Relaxed structures from a DFT study of these cases:
- an O dangling bond (backed by one Ge) with added H near the interface of GeO2 on Ge(001) (model 2)
- an O dangling bond (backed by one Ge) near the interface of GeO2 on Ge(001) (model 2)

They can include metastable forms and reference structures, such as a clean host or a free molecule. Learned potentials proposed many of the starting structures, and made any amorphous part.

A periodic cell (Ge124H5O64, charge -1), relaxed in r2SCAN:
193
Lattice="11.3532 0 0 0 11.3532 0 -0.3471 0.6245 28.2975" pbc="T T T"
O 11.079 2.369 0.015
Ge 4.515 4.275 0.118
O 6.175 8.086 0.11
Ge 7.532 1.607 0.184
O 0.343 8.372 0.317
O 3.976 9.741 0.255
Ge 8.42 5.787 1.039
O 9.727 10.169 0.982
O 9.45 4.248 1.068
Ge 2.783 5.761 1.274
Ge 5.187 8.941 1.316
Ge 5.841 2.858 1.603
Ge 0.33 2.425 1.701
Ge 10.855 8.989 1.74
Ge 8.608 11.374 1.701
Ge 2.227 0.753 1.754
Ge 1.322 4.429 2.78
Ge 9.625 7.156 2.843
Ge 4.037 7.285 2.783
Ge 6.858 10.119 2.844
Ge 7.085 4.598 2.858
Ge 4.169 1.645 2.961
Ge 1.223 10.235 2.991
Ge 9.882 1.543 3.127
Ge 11.223 5.873 4.214
Ge 5.533 0.172 4.349
Ge 2.771 3.134 4.331
Ge 8.405 3.098 4.311
Ge 5.521 5.894 4.25
Ge 8.281 8.64 4.269
Ge 2.67 8.711 4.27
Ge 11.235 0.16 4.564
Ge 6.989 1.636 5.719
Ge 9.867 4.457 5.727
Ge 1.271 7.268 5.702
Ge 6.917 7.281 5.749
Ge 4.121 10.091 5.742
Ge 1.361 1.668 5.784
Ge 4.142 4.529 5.769
Ge 9.712 10.053 5.767
Ge 5.568 3.06 7.139
Ge 8.408 5.869 7.12
Ge 11.191 8.664 7.146
Ge 2.747 0.205 7.164
Ge 8.379 0.198 7.165
Ge -0.081 3.062 7.187
Ge 2.707 5.91 7.179
Ge 5.545 8.705 7.187
Ge 1.284 10.128 8.533
Ge 4.165 1.63 8.581
Ge 9.839 1.607 8.573
Ge 1.32 4.471 8.622
Ge 7.002 4.462 8.565
Ge 4.144 7.29 8.612
Ge 9.813 7.251 8.597
Ge 6.977 10.143 8.597
Ge 5.584 0.234 10.005
Ge 2.754 3.043 10.027
Ge 8.426 3.047 9.972
Ge -0.109 5.864 10.04
Ge 5.585 5.86 10.016
Ge 2.716 8.739 9.962
Ge 8.397 8.687 9.992
Ge -0.086 11.547 10.003
Ge 7.004 1.673 11.413
Ge 9.823 4.426 11.443
Ge 1.351 7.308 11.4
Ge 4.148 10.149 11.369
Ge 9.847 10.088 11.391
Ge 1.339 1.615 11.451
Ge 4.189 4.443 11.475
Ge 6.984 7.291 11.455
Ge 8.397 11.527 12.729
Ge 2.784 5.925 12.842
Ge -0.065 8.683 12.825
Ge 5.521 8.736 12.815
Ge 2.817 11.56 12.841
Ge -0.091 3.033 12.873
Ge 5.626 3.058 12.938
Ge 8.408 5.848 12.865
Ge 9.797 1.518 14.172
Ge 1.359 4.521 14.235
Ge 9.919 7.212 14.24
Ge 1.419 10.082 14.197
Ge 6.956 10.187 14.166
Ge 4.252 1.557 14.339
Ge 4.164 7.343 14.343
Ge 7.025 4.497 14.421
Ge 8.301 8.602 15.398
Ge -0.003 11.519 15.494
Ge 8.431 2.914 15.634
Ge 2.822 3.104 15.551
Ge -0.066 5.851 15.774
Ge 5.896 6.314 15.8
Ge 2.736 8.73 15.787
Ge 5.674 11.47 15.836
O 7.136 7.516 16.17
H 3.659 3.969 16.505
Ge 1.255 1.77 16.787
O 8.869 9.437 16.845
Ge 10.173 3.98 16.932
Ge 7.142 1.576 17.203
Ge 1.119 7.475 17.212
Ge 10.453 10.094 17.237
Ge 4.112 10.129 17.271
O 5.344 6.21 17.502
O 0.099 2.904 17.555
O 0.064 8.748 17.875
O 6.092 2.658 18.2
Ge 2.689 0.58 18.363
O 9.285 4.212 18.445
O 4.659 8.942 18.511
O 1.785 6.592 18.615
O 10.111 11.209 18.555
Ge 5.405 7.387 18.817
Ge 8.495 0.475 18.915
O 3.436 2.074 19.03
O 7.417 10.431 19.082
Ge 5.065 2.349 19.581
O 1.76 11.072 19.577
O 6.897 7.771 19.683
O 4.487 6.44 20
Ge 9.947 4.241 20.052
Ge 1.27 5.915 20.144
H 8.633 1.251 20.223
O 10.875 5.731 20.154
O 5.454 0.824 20.354
Ge 7.409 9.296 20.386
O 1.973 4.32 20.478
O 10.928 2.89 20.599
O 5.239 3.639 20.734
O 8.464 4.012 20.947
O 8.974 9.085 21.123
Ge 5.066 5.307 21.193
Ge 1.304 11.318 21.238
O 10.956 11.029 21.383
Ge 1.083 3.142 21.458
O 1.688 6.99 21.456
O 1.83 1.585 21.692
O 6.442 9.97 21.703
O 6.559 5.874 21.913
Ge 5.812 11.579 21.953
O 2.121 10.034 22.069
Ge 7.946 4.908 22.332
Ge 9.946 9.963 22.311
O 3.879 5.384 22.471
O 4.121 8.226 22.526
O 9.317 5.953 22.612
Ge 2.981 6.87 22.622
O 6.684 1.518 22.715
O 0.783 3.849 23.036
O 4.479 11.231 23.03
O 10.722 8.584 23.091
Ge 3.522 9.786 23.056
O 9.032 11.028 23.345
Ge 9.714 7.276 23.649
O 7.578 3.979 23.743
H 7.358 7.716 23.924
O 8.214 8.139 24.093
Ge 6.888 2.442 24.188
O 2.321 6.866 24.234
O 0.705 11.042 24.161
H 1.354 10.345 24.341
O 2.731 2.669 24.731
Ge 1.116 3.332 24.681
O 3.006 9.585 24.733
Ge 8.663 11.355 25.04
O 5.485 2.824 25.133
O 10.43 6.753 25.104
O 8.09 1.655 25.159
O 0.011 2.12 25.265
Ge 2.606 8.045 25.493
O 7.438 10.3 25.642
O 0.86 4.698 25.724
Ge 0.284 11.796 25.683
O 6.423 7.797 25.846
Ge 3.961 2.731 25.97
O 10.043 11.23 26.114
Ge 8.026 8.657 26.225
Ge 10.748 5.493 26.253
O 1.163 8.222 26.411
O 9.316 4.515 26.467
O 3.716 7.547 26.725
O 3.592 4.162 26.897
O 1.457 11.361 26.887
O 3.975 1.327 27.014
Ge 5.397 7.516 27.187
H 6.553 1.603 27.254
O -0.28 6.271 27.775
O 5.535 5.924 27.89
Ge 9.107 3.702 28.039
Ge 0.871 7.6 28.046
Ge 2.758 11.821 27.993

A periodic cell (Ge124H5O64, charge +1), relaxed in r2SCAN:
193
Lattice="11.3532 0 0 0 11.3532 0 -0.3471 0.6245 28.2975" pbc="T T T"
O 11.091 2.515 0.045
Ge 4.557 4.326 0.082
O 6.172 8.179 0.084
O 0.638 8.371 0.15
Ge 7.616 1.661 0.169
O 3.948 9.766 0.28
O 9.842 10.158 0.858
O 9.519 4.506 0.998
Ge 5.174 8.962 1.312
Ge 2.888 5.669 1.447
Ge 5.838 2.825 1.53
Ge 11.049 9.008 1.524
Ge 8.38 5.709 1.647
Ge 8.688 11.33 1.611
Ge 2.222 0.751 1.743
Ge 0.35 2.436 1.723
Ge 4.107 7.277 2.834
Ge 9.794 7.308 2.843
Ge 6.883 10.141 2.794
Ge 4.171 1.638 2.943
Ge 1.344 4.388 2.852
Ge 1.271 10.214 2.988
Ge 9.899 1.496 3.099
Ge 6.947 4.373 3.066
Ge 11.238 5.849 4.235
Ge 5.556 0.171 4.33
Ge 5.528 5.902 4.349
Ge 2.699 8.687 4.29
Ge 8.299 8.677 4.254
Ge 8.437 2.982 4.404
Ge 2.781 3.089 4.372
Ge 11.242 0.122 4.55
Ge 9.867 4.44 5.748
Ge 1.273 7.265 5.718
Ge 4.142 10.087 5.739
Ge 1.367 1.62 5.795
Ge 6.967 1.582 5.781
Ge 4.131 4.497 5.81
Ge 6.981 7.275 5.766
Ge 9.723 10.048 5.785
Ge 2.751 0.172 7.179
Ge -0.077 3.029 7.19
Ge 5.56 3.039 7.179
Ge 8.419 5.846 7.155
Ge 2.689 5.887 7.198
Ge 11.186 8.649 7.166
Ge 5.557 8.689 7.18
Ge 8.37 11.51 7.203
Ge 4.144 1.608 8.601
Ge 9.827 1.591 8.585
Ge 1.303 4.443 8.635
Ge 6.991 4.447 8.59
Ge 9.811 7.237 8.621
Ge 4.137 7.28 8.608
Ge 1.278 10.111 8.552
Ge 6.96 10.111 8.624
Ge 2.728 3.017 10.042
Ge 8.409 3.024 9.989
Ge 5.561 5.847 10.027
Ge 2.7 8.714 9.974
Ge 8.379 8.664 10.014
Ge -0.106 11.53 10.017
Ge 5.558 11.562 10.016
Ge 11.227 5.836 10.051
Ge 6.971 1.65 11.418
Ge 1.32 7.286 11.406
Ge 4.118 10.134 11.383
Ge 9.817 10.079 11.409
Ge 1.306 1.599 11.472
Ge 4.153 4.429 11.478
Ge 9.8 4.408 11.457
Ge 6.957 7.275 11.469
Ge 8.356 11.514 12.746
Ge 2.738 5.901 12.845
Ge -0.107 8.657 12.832
Ge 5.49 8.723 12.823
Ge -0.124 3.019 12.895
Ge 5.582 3.034 12.929
Ge 8.383 5.833 12.872
Ge 2.771 11.531 12.857
Ge 9.741 1.52 14.188
Ge 1.362 10.053 14.212
Ge 6.922 10.164 14.186
Ge 4.201 1.544 14.335
Ge 1.316 4.514 14.26
Ge 9.879 7.199 14.268
Ge 4.102 7.336 14.323
Ge 6.977 4.48 14.393
Ge 8.24 8.565 15.436
Ge -0.092 11.475 15.494
Ge 8.378 2.937 15.642
Ge 2.766 3.076 15.56
Ge 5.823 6.28 15.736
Ge -0.103 5.844 15.812
Ge 2.671 8.691 15.802
Ge 5.607 11.448 15.824
O 7.044 7.485 16.174
H 3.592 3.916 16.544
Ge 1.159 1.747 16.754
O 8.805 9.341 16.921
Ge 10.094 4.007 16.972
Ge 7.061 1.583 17.152
Ge 1.077 7.451 17.293
Ge 4.035 10.117 17.256
Ge 10.38 10.055 17.26
O 5.213 6.151 17.424
O -0.001 2.873 17.516
O 0.022 8.743 17.92
O 5.977 2.669 18.12
Ge 2.565 0.544 18.335
O 9.276 4.296 18.525
O 4.605 8.926 18.497
O 10.015 11.17 18.578
O 1.744 6.615 18.73
Ge 5.311 7.34 18.709
Ge 8.432 0.53 18.883
O 3.304 2.043 19.026
O 7.279 10.521 19.073
Ge 4.947 2.359 19.488
O 6.86 7.723 19.504
O 1.607 11.013 19.528
O 4.481 6.433 19.98
Ge 10.012 4.205 20.099
O 5.385 0.811 20.237
H 8.566 1.296 20.198
Ge 7.363 9.228 20.18
Ge 1.309 5.912 20.278
O 11.057 2.819 20.361
O 10.919 5.693 20.354
O 2.051 4.325 20.602
O 5.154 3.591 20.693
Ge 5.149 5.279 21.113
O 8.815 9.095 21.078
O 8.695 3.876 21.19
Ge 1.104 11.3 21.163
Ge 1.093 3.065 21.399
O 10.749 11.087 21.405
O 6.178 9.89 21.532
O 1.805 1.49 21.637
O 6.727 5.813 21.623
O 1.785 6.961 21.601
H 5.541 9.212 21.902
Ge 5.599 11.652 21.859
O 1.829 9.996 22.063
Ge 9.757 9.973 22.299
Ge 7.982 4.887 22.404
O 4.096 8.451 22.429
O 4.121 5.473 22.51
O 6.579 1.449 22.667
Ge 3.163 6.91 22.665
O 4.264 11.303 22.89
O 0.542 3.633 22.953
O 9.259 5.919 22.971
Ge 3.245 9.898 23.024
O 10.408 8.612 23.162
O 8.72 10.947 23.313
O 7.326 3.961 23.719
Ge 9.349 7.4 23.876
O 7.702 8.022 24.007
Ge 6.711 2.402 24.152
O 0.49 11.073 24.195
O 2.721 6.958 24.352
H 1.02 10.28 24.366
Ge 0.902 3.318 24.632
O 2.539 2.713 24.739
O 2.847 9.709 24.71
Ge 8.447 11.267 25.02
O 7.873 1.565 25.138
O 5.284 2.742 25.063
O 10.217 7.13 25.347
O 5.112 8.218 25.32
O -0.153 2.154 25.402
O 0.672 4.865 25.367
Ge 3.366 8.173 25.447
Ge 6.826 8.537 25.45
O 7.126 10.263 25.595
Ge 0.081 11.804 25.735
Ge 3.789 2.735 25.953
O 9.82 11.178 26.097
Ge 10.742 5.703 26.192
O 9.344 4.692 26.5
O 7.524 7.567 26.714
O 1.252 11.357 26.949
O 3.82 1.295 26.953
O 3.51 4.146 26.951
O 2.563 8.014 26.956
H 6.595 1.794 27.197
O 5.317 6.111 27.626
O 0.127 6.325 27.636
Ge 9.139 3.862 28.044
Ge 2.651 11.786 27.969
Ge 1.28 7.565 28.117
Ge 6.586 7.223 28.166

A periodic cell (Ge124H5O64, charge -1), relaxed in r2SCAN:
193
Lattice="11.3532 0 0 0 11.3532 0 -0.3471 0.6245 28.2975" pbc="T T T"
O 11.114 2.517 0.078
O 6.187 8.202 0.133
Ge 7.647 1.667 0.164
Ge 4.53 4.391 0.179
O 0.653 8.406 0.167
O 3.959 9.825 0.308
O 9.862 10.179 0.89
O 9.529 4.505 1.018
Ge 5.178 9.006 1.329
Ge 5.862 2.843 1.53
Ge 2.879 5.767 1.45
Ge 11.071 9.023 1.541
Ge 8.381 5.728 1.616
Ge 8.713 11.362 1.632
Ge 0.379 2.452 1.748
Ge 2.243 0.766 1.755
Ge 1.364 4.428 2.845
Ge 9.801 7.313 2.835
Ge 6.906 10.165 2.805
Ge 4.197 1.653 2.946
Ge 4.116 7.322 2.86
Ge 1.292 10.233 3.005
Ge 9.928 1.514 3.126
Ge 6.974 4.387 3.066
Ge 11.247 5.859 4.238
Ge 5.575 0.184 4.342
Ge 5.544 5.912 4.347
Ge 2.712 8.711 4.318
Ge 8.316 8.683 4.254
Ge 8.458 2.998 4.417
Ge 2.805 3.111 4.364
Ge 11.265 0.131 4.571
Ge 1.288 7.267 5.726
Ge 1.4 1.632 5.8
Ge 6.992 1.586 5.79
Ge 9.893 4.444 5.762
Ge 4.157 4.501 5.815
Ge 7.004 7.274 5.767
Ge 9.744 10.044 5.789
Ge 4.169 10.098 5.756
Ge 2.778 0.178 7.192
Ge -0.049 3.026 7.2
Ge 5.582 3.035 7.186
Ge 8.438 5.842 7.163
Ge 2.709 5.883 7.203
Ge 11.203 8.644 7.176
Ge 5.581 8.683 7.188
Ge 8.394 11.503 7.209
Ge 4.178 1.6 8.618
Ge 9.859 1.575 8.59
Ge 1.336 4.433 8.648
Ge 7.018 4.432 8.598
Ge 9.835 7.224 8.631
Ge 4.163 7.268 8.614
Ge 1.303 10.103 8.553
Ge 6.991 10.095 8.633
Ge 8.439 3.002 9.993
Ge 5.582 5.823 10.033
Ge 8.402 8.64 10.029
Ge 2.721 8.698 9.975
Ge -0.075 11.511 10.026
Ge 5.593 11.542 10.027
Ge 2.757 3 10.059
Ge -0.097 5.821 10.06
Ge 7.016 1.618 11.431
Ge 1.353 7.264 11.418
Ge 9.852 10.048 11.412
Ge 4.142 10.111 11.38
Ge 1.339 1.574 11.487
Ge 4.186 4.404 11.496
Ge 9.839 4.377 11.459
Ge 6.982 7.234 11.478
Ge -0.072 8.633 12.845
Ge 5.494 8.677 12.81
Ge 8.407 11.477 12.759
Ge -0.096 2.987 12.911
Ge 5.62 2.994 12.936
Ge 8.416 5.78 12.878
Ge 2.756 5.865 12.864
Ge 2.811 11.506 12.869
Ge 6.935 10.114 14.144
Ge 9.803 1.469 14.217
Ge 1.403 10.026 14.223
Ge 1.346 4.467 14.292
Ge 9.922 7.141 14.262
Ge 4.123 7.292 14.336
Ge 4.25 1.507 14.354
Ge 7.043 4.394 14.405
Ge 8.26 8.513 15.37
Ge 0.014 11.483 15.534
Ge 2.825 3.047 15.591
Ge 8.407 2.819 15.69
Ge 5.864 6.189 15.698
Ge -0.096 5.782 15.843
Ge 2.687 8.656 15.816
Ge 5.677 11.403 15.805
O 7.091 7.4 16.099
H 3.682 3.926 16.508
O 8.812 9.391 16.786
Ge 1.276 1.719 16.869
Ge 10.123 3.909 17.012
Ge 7.068 1.496 17.247
Ge 4.118 10.062 17.221
Ge 10.374 10.067 17.229
Ge 1.053 7.431 17.307
O 5.259 6.004 17.361
O 0.099 2.869 17.587
O -0.041 8.707 17.881
O 5.831 2.546 17.989
O 4.786 8.79 18.262
Ge 2.705 0.469 18.449
O 9.189 4.166 18.497
O 9.996 11.236 18.471
Ge 5.465 7.22 18.625
O 1.656 6.613 18.768
O 7.402 10.275 19.015
Ge 8.369 11.742 19.012
O 7.109 7.479 19.208
O 3.449 1.822 19.319
O 1.62 10.903 19.493
Ge 5.127 2.273 19.601
O 4.519 6.549 19.946
Ge 9.796 4.225 20.133
Ge 7.32 8.969 20.145
O 10.73 5.71 20.249
H 8.639 1.109 20.314
Ge 1.126 5.865 20.271
O 5.991 1.034 20.412
O 5.221 3.812 20.388
O 10.766 2.821 20.526
O 1.817 4.243 20.464
O 8.394 4.044 21.14
Ge 5.04 5.346 21.107
O 5.874 9.252 21.054
Ge 1.073 11.184 21.128
O 8.741 8.966 21.152
O 10.708 10.945 21.252
Ge 0.929 3.011 21.378
H 5.491 8.507 21.543
O 1.609 1.437 21.59
O 1.522 6.85 21.663
O 6.503 5.949 21.863
O 1.749 9.911 22.086
Ge 5.992 11.77 22.202
Ge 9.703 9.943 22.253
O 4.174 11.298 22.277
O 3.84 5.384 22.381
O 3.946 8.276 22.408
Ge 7.842 5.015 22.481
Ge 2.944 6.848 22.679
Ge 3.349 9.911 22.779
O 5.615 2.131 22.946
O 9.225 6.002 22.88
O 0.593 3.66 22.963
O 10.399 8.663 23.209
O 8.903 11.09 23.303
O 7.429 4.143 23.921
Ge 9.337 7.436 23.852
O 7.684 8.04 23.995
O 0.568 11.118 24.241
Ge 6.502 2.696 24.288
O 2.643 6.952 24.405
H 1.319 10.515 24.392
O 3.009 9.808 24.54
Ge 0.984 3.374 24.632
O 2.662 2.891 24.769
Ge 8.386 11.386 24.941
O 7.691 1.628 25.043
O 0.693 4.931 25.334
O 10.163 7.135 25.347
Ge 3.353 8.272 25.333
O 5.107 8.19 25.397
Ge 6.811 8.586 25.413
O -0.039 2.235 25.47
O 5.435 3.196 25.619
O 7.147 10.3 25.578
Ge 0.068 11.857 25.731
Ge 3.792 2.903 26.093
O 9.757 11.374 26.061
Ge 10.764 5.738 26.173
O 9.386 4.71 26.526
O 7.507 7.623 26.702
O 2.51 8.218 26.858
O 3.787 1.369 26.968
O 1.207 11.394 26.997
H 6.664 1.727 27.209
O 3.283 4.174 27.202
O 0.161 6.384 27.609
O 5.287 6.131 27.65
Ge 9.172 3.87 28.049
Ge 1.32 7.64 28.036
Ge 2.635 11.825 27.96
Ge 6.574 7.246 28.132

A periodic cell (Ge124H5O64, charge +1), relaxed in r2SCAN:
193
Lattice="11.3532 0 0 0 11.3532 0 -0.3471 0.6245 28.2975" pbc="T T T"
O 6.187 8.163 0.035
O 11.103 2.517 0.064
Ge 4.554 4.323 0.106
Ge 7.612 1.658 0.214
O 0.649 8.406 0.169
O 4.001 9.786 0.27
O 9.853 10.171 0.874
O 9.544 4.506 1.025
Ge 5.215 8.962 1.294
Ge 2.893 5.698 1.428
Ge 11.064 9.028 1.548
Ge 5.84 2.832 1.56
Ge 8.706 11.339 1.645
Ge 2.248 0.754 1.746
Ge 0.378 2.438 1.738
Ge 8.413 5.707 1.686
Ge 1.365 4.404 2.85
Ge 4.131 7.288 2.825
Ge 6.908 10.135 2.807
Ge 9.821 7.321 2.864
Ge 4.185 1.636 2.964
Ge 1.294 10.227 3.005
Ge 9.928 1.506 3.121
Ge 6.96 4.375 3.089
Ge 11.263 5.855 4.249
Ge 5.577 0.167 4.341
Ge 2.727 8.695 4.294
Ge 8.322 8.681 4.274
Ge 8.46 2.988 4.423
Ge 2.801 3.103 4.378
Ge 5.544 5.915 4.359
Ge 11.27 0.133 4.571
Ge 1.301 7.272 5.726
Ge 1.392 1.637 5.811
Ge 6.99 1.581 5.792
Ge 9.891 4.448 5.763
Ge 4.152 4.504 5.822
Ge 7.001 7.281 5.781
Ge 4.165 10.091 5.754
Ge 9.748 10.055 5.799
Ge 2.777 0.184 7.192
Ge 8.396 0.163 7.217
Ge -0.053 3.041 7.208
Ge 5.585 3.044 7.188
Ge 2.712 5.895 7.211
Ge 8.442 5.852 7.169
Ge 5.58 8.697 7.197
Ge 11.213 8.655 7.176
Ge 4.174 1.616 8.617
Ge 9.851 1.599 8.598
Ge 7.015 4.451 8.602
Ge 9.838 7.242 8.633
Ge 4.161 7.286 8.622
Ge 1.302 10.121 8.559
Ge 6.988 10.118 8.641
Ge 1.329 4.455 8.654
Ge 8.435 3.031 10.002
Ge 5.585 5.852 10.039
Ge 2.725 8.725 9.98
Ge 8.405 8.665 10.027
Ge -0.079 11.538 10.027
Ge 5.59 11.572 10.034
Ge 2.757 3.027 10.058
Ge -0.097 5.85 10.072
Ge 7.004 1.659 11.441
Ge 1.355 7.302 11.425
Ge 4.141 10.143 11.39
Ge 9.847 10.08 11.413
Ge 1.334 1.608 11.483
Ge 4.184 4.436 11.497
Ge 9.823 4.417 11.469
Ge 6.978 7.278 11.484
Ge -0.071 8.677 12.848
Ge 5.502 8.727 12.832
Ge 8.39 11.507 12.755
Ge -0.097 3.028 12.902
Ge 8.4 5.833 12.888
Ge 2.776 5.916 12.865
Ge 2.804 11.544 12.867
Ge 5.614 3.045 12.955
Ge 9.789 1.506 14.188
Ge 1.404 10.072 14.232
Ge 6.93 10.171 14.184
Ge 1.346 4.526 14.265
Ge 9.904 7.209 14.258
Ge 4.229 1.552 14.357
Ge 7.007 4.483 14.431
Ge 4.138 7.344 14.362
Ge 8.267 8.58 15.411
Ge -0.009 11.527 15.521
Ge 8.408 2.894 15.634
Ge 2.811 3.11 15.574
Ge -0.088 5.855 15.802
Ge 5.867 6.302 15.796
Ge 2.696 8.707 15.833
Ge 5.642 11.46 15.846
O 7.117 7.485 16.2
H 3.658 3.972 16.52
Ge 1.226 1.8 16.814
O 8.835 9.452 16.83
Ge 10.127 3.988 16.927
Ge 7.072 1.604 17.199
Ge 10.405 10.116 17.249
Ge 1.057 7.479 17.291
Ge 4.071 10.132 17.288
O 5.244 6.199 17.476
O 0.061 2.932 17.572
O -0.006 8.764 17.912
O 5.95 2.741 18.064
Ge 2.635 0.582 18.391
O 9.19 4.263 18.411
O 4.615 8.946 18.54
O 10.024 11.257 18.536
O 1.668 6.63 18.745
Ge 5.311 7.358 18.797
Ge 8.391 0.469 18.926
O 7.385 10.359 19.012
O 3.378 2.02 19.188
Ge 5.041 2.415 19.519
O 1.636 11.012 19.523
O 6.807 7.698 19.675
Ge 9.808 4.258 20.028
O 4.415 6.423 20.005
O 5.695 0.925 20.183
O 10.724 5.74 20.247
Ge 1.121 5.904 20.239
H 8.529 1.175 20.27
Ge 7.293 9.247 20.319
O 10.75 2.861 20.511
O 1.81 4.292 20.523
O 5.238 3.672 20.718
O 8.328 4.072 20.942
O 8.804 8.964 21.149
Ge 1.065 11.271 21.142
Ge 5.009 5.322 21.213
O 10.704 11.027 21.345
Ge 0.886 3.071 21.409
O 1.617 1.511 21.622
O 1.497 6.898 21.635
O 6.328 9.961 21.631
Ge 5.695 11.582 21.776
O 6.471 5.876 22.061
O 1.741 9.962 22.066
O 3.947 8.29 22.34
Ge 9.732 9.941 22.273
Ge 7.849 4.844 22.403
O 3.806 5.391 22.474
O 4.134 11.321 22.502
Ge 2.912 6.875 22.65
O 6.476 1.417 22.763
O 9.196 5.889 22.829
Ge 3.29 9.845 22.822
O 0.487 3.666 23.003
O 10.384 8.625 23.241
H 7.027 7.447 23.309
O 8.759 10.949 23.322
O 7.529 3.824 23.76
Ge 9.434 7.292 23.787
O 7.608 7.847 23.994
Ge 6.694 2.359 24.203
O 0.521 11.076 24.206
H 1.237 10.432 24.333
O 2.527 6.991 24.358
O 2.974 9.778 24.567
Ge 0.895 3.296 24.658
O 2.544 2.721 24.751
Ge 8.467 11.236 25.019
O 5.316 2.883 25.118
O 7.801 1.481 25.228
O 10.126 7.032 25.323
O 5.042 8.086 25.268
O -0.153 2.135 25.445
O 0.674 4.834 25.429
Ge 3.27 8.225 25.358
Ge 6.694 8.508 25.527
O 7.137 10.176 25.524
Ge 0.098 11.778 25.745
Ge 3.795 2.763 25.965
O 9.834 11.135 26.099
Ge 10.732 5.66 26.231
O 9.327 4.67 26.544
O 7.5 7.518 26.684
O 3.845 1.305 26.939
O 2.5 8.153 26.893
O 1.287 11.344 26.949
O 3.479 4.149 26.989
H 6.6 1.801 27.236
O 5.343 6.085 27.65
O 0.091 6.399 27.624
Ge 2.682 11.794 27.966
Ge 9.138 3.841 28.091
Ge 1.286 7.612 28.09
Ge 6.608 7.193 28.193
